Relaxed structures: Fm-3m Ag(111) on P42/mnm MnF2(101)

4 cells of Ag(111) on 1 of MnF2(101), with [1-21] along [010]; the film is strained by +1.3% and −3.3% in the plane and +0.9% along its normal. The learned potential PET-MAD placed the film on the substrate, for up to three pairs of terminations. DFT then relaxed up to 6 Å on each side of the interface, with the rest of the substrate held and the rest of the film rigid, and the same atoms of each slab alone.

The interface (20 Ag, 28 F and 14 Mn atoms), relaxed in r2SCAN+rVV10:
62
Lattice="4.8354 0 0 0 5.8483 0 0 0 43.2" pbc="T T F"
F 0.948 1.115 6.835
F 1.47 4.039 6.835
Mn 2.418 2.33 7.661
Mn 0 5.254 7.661
F 3.366 0.621 8.488
F 3.887 3.545 8.488
F 1.47 2.189 9.555
F 0.948 5.113 9.555
Mn 2.418 0.48 10.381
Mn 0 3.404 10.381
F 3.887 1.695 11.208
F 3.366 4.619 11.208
F 1.47 0.338 12.274
F 0.948 3.262 12.274
Mn 0 1.553 13.101
Mn 2.418 4.478 13.101
F 3.366 2.768 13.928
F 3.887 5.693 13.928
F 0.948 1.412 14.994
F 1.47 4.336 14.994
Mn 2.418 2.627 15.821
Mn 0 5.551 15.821
F 3.366 0.918 16.648
F 3.887 3.842 16.648
F 1.47 2.486 17.714
F 0.948 5.41 17.714
Mn 2.418 0.777 18.541
Mn 0 3.701 18.541
F 3.887 1.992 19.368
F 3.366 4.916 19.368
F 1.493 0.664 20.459
F 0.925 3.589 20.457
Mn 4.832 1.868 21.27
Mn 2.425 4.787 21.268
F 3.98 0.089 22.043
F 3.275 3.012 22.052
F 0.902 1.775 23.217
F 1.52 4.701 23.213
Mn 4.83 0.015 23.977
Mn 2.418 2.946 23.995
F 3.305 1.215 24.565
F 3.959 4.13 24.566
Ag 1.928 1.122 26.855
Ag 4.374 2.581 26.878
Ag 1.939 4.042 26.883
Ag 4.38 5.509 26.945
Ag 3.644 1.129 29.244
Ag 1.23 2.583 29.238
Ag 1.239 5.514 29.249
Ag 3.646 4.042 29.251
Ag 0.497 1.125 31.613
Ag 2.915 2.587 31.613
Ag 0.497 4.049 31.613
Ag 2.915 5.511 31.613
Ag 2.163 1.125 33.976
Ag 4.581 2.587 33.976
Ag 2.163 4.05 33.976
Ag 4.581 5.512 33.976
Ag 3.818 1.125 36.364
Ag 1.4 2.587 36.364
Ag 3.818 4.049 36.364
Ag 1.4 5.511 36.364

The slab of P42/mnm MnF2(101) alone (28 F and 14 Mn atoms), relaxed in r2SCAN+rVV10:
42
Lattice="4.8354 0 0 0 5.8483 0 0 0 32" pbc="T T F"
F 0.948 1.115 7.014
F 1.47 4.039 7.014
Mn 2.418 2.33 7.84
Mn 0 5.254 7.84
F 3.366 0.621 8.667
F 3.887 3.545 8.667
F 1.47 2.189 9.733
F 0.948 5.113 9.733
Mn 2.418 0.48 10.56
Mn 0 3.404 10.56
F 3.887 1.695 11.387
F 3.366 4.619 11.387
F 1.47 0.338 12.453
F 0.948 3.262 12.453
Mn 0 1.553 13.28
Mn 2.418 4.478 13.28
F 3.366 2.768 14.107
F 3.887 5.693 14.107
F 0.948 1.412 15.173
F 1.47 4.336 15.173
Mn 2.418 2.627 16
Mn 0 5.551 16
F 3.366 0.918 16.827
F 3.887 3.842 16.827
F 1.47 2.486 17.893
F 0.948 5.41 17.893
Mn 2.418 0.777 18.72
Mn 0 3.701 18.72
F 3.887 1.992 19.547
F 3.366 4.916 19.547
F 1.471 0.638 20.624
F 0.948 3.561 20.623
Mn 0.02 1.858 21.456
Mn 2.398 4.782 21.456
F 3.894 0.144 22.229
F 3.358 3.067 22.229
F 0.964 1.71 23.403
F 1.454 4.633 23.402
Mn 2.521 2.893 24.149
Mn 4.732 5.817 24.148
F 3.393 1.249 24.904
F 3.861 4.173 24.905

The strained slab of Fm-3m Ag(111) alone (20 Ag atoms), relaxed in r2SCAN+rVV10:
20
Lattice="4.8354 0 0 0 5.8483 0 0 0 23.04" pbc="T T F"
Ag 1.956 1.135 6.801
Ag 4.374 2.597 6.801
Ag 1.956 4.059 6.801
Ag 4.374 5.521 6.801
Ag 3.642 1.134 9.155
Ag 1.224 2.596 9.155
Ag 3.642 4.058 9.154
Ag 1.225 5.52 9.155
Ag 0.485 1.135 11.52
Ag 2.903 2.597 11.52
Ag 0.485 4.059 11.52
Ag 2.903 5.521 11.52
Ag 2.152 1.135 13.883
Ag 4.569 2.597 13.883
Ag 2.152 4.059 13.883
Ag 4.569 5.521 13.883
Ag 3.806 1.135 16.271
Ag 1.388 2.597 16.271
Ag 3.806 4.059 16.271
Ag 1.388 5.521 16.271
